Relaxed surfaces of GaMo4Se4S4 (F-43m)

Miller indices refer to the conventional cell with roughly a = 10.2 Å. A slab's termination, or an adsorbate's site, needn't be the most stable one. Unless it was free, the lattice is the bulk crystal's, which may come from another functional.

A (100) slab with Cl added as an adsorbate (1 Cl, 2 Ga, 8 Mo, 8 S and 8 Se atoms, net moment 1 μB), relaxed in RPBE with the first 13 atoms held:
27
Lattice="7.2644 0 0 -0.0224 7.2644 0 0 0 22.5189" pbc="T T F"
Se 2.029 7.234 5.999
Se 5.136 7.239 5.998
S 1.799 3.602 6.128
S 5.388 3.606 6.126
Mo 3.596 2.125 6.632
Mo 3.593 5.084 6.632
Ga 7.214 7.237 7.306
Mo 2.13 3.604 8.485
Mo 5.057 3.607 8.484
Se 7.227 1.957 8.814
Se 7.224 5.253 8.814
S 3.596 1.778 8.904
S 3.592 5.432 8.903
S 1.8 7.255 11.119
Se 1.595 3.616 11.176
Se 5.567 3.614 11.221
S 5.337 7.226 11.389
Mo 7.227 5.819 11.5
Mo 7.232 1.404 11.55
Ga 3.555 3.663 12.719
Mo 1.46 0.033 13.4
Mo 5.843 0.05 13.745
S 0.008 5.437 13.823
S 0.04 1.897 13.872
Se 3.54 1.6 14.039
Se 3.511 5.709 14.058
Cl 5.753 0.01 16.121

A (100) slab with Cl added as an adsorbate (1 Cl, 2 Ga, 8 Mo, 8 S and 8 Se atoms, net moment 1 μB), relaxed in RPBE with the first 13 atoms held:
27
Lattice="7.2644 0 0 -0.0224 7.2644 0 0 0 22.5189" pbc="T T F"
Se 2.029 7.234 5.999
Se 5.136 7.239 5.998
S 1.799 3.602 6.128
S 5.388 3.606 6.126
Mo 3.596 2.125 6.632
Mo 3.593 5.084 6.632
Ga 7.214 7.237 7.306
Mo 2.13 3.604 8.485
Mo 5.057 3.607 8.484
Se 7.227 1.957 8.814
Se 7.224 5.253 8.814
S 3.596 1.778 8.904
S 3.592 5.432 8.903
Se 1.593 3.609 11.189
Se 5.594 3.603 11.189
S 1.803 7.258 11.179
S 5.36 7.25 11.18
Mo 7.233 1.419 11.54
Mo 7.216 5.825 11.559
Ga 3.593 3.401 12.595
Mo 1.386 0.022 13.483
Mo 5.823 0.02 13.484
Se 3.586 5.73 13.742
S 7.236 1.882 13.882
S 7.216 5.438 13.921
Se 3.602 1.564 14.139
Cl 3.584 5.223 15.961

A (100) slab (2 Ga, 8 Mo, 8 S and 8 Se atoms, net moment 2 μB), relaxed in RPBE with the first 13 atoms held:
26
Lattice="7.2644 0 0 -0.0224 7.2644 0 0 0 22.5189" pbc="T T F"
Se 2.029 7.234 5.999
Se 5.136 7.239 5.998
S 1.799 3.602 6.128
S 5.388 3.606 6.126
Mo 3.596 2.125 6.632
Mo 3.593 5.084 6.632
Ga 7.214 7.237 7.306
Mo 2.13 3.604 8.485
Mo 5.057 3.607 8.484
Se 7.227 1.957 8.814
Se 7.224 5.253 8.814
S 3.596 1.778 8.904
S 3.592 5.432 8.903
S 1.777 7.242 11.117
S 5.387 7.233 11.114
Se 1.606 3.61 11.204
Se 5.574 3.604 11.205
Mo 7.232 1.438 11.535
Mo 7.216 5.776 11.532
Ga 3.589 3.609 12.711
Mo 1.411 7.249 13.387
Mo 5.717 7.244 13.387
S 7.214 1.777 13.893
S 7.197 5.451 13.888
Se 3.59 1.532 14.022
Se 3.572 5.687 14.017
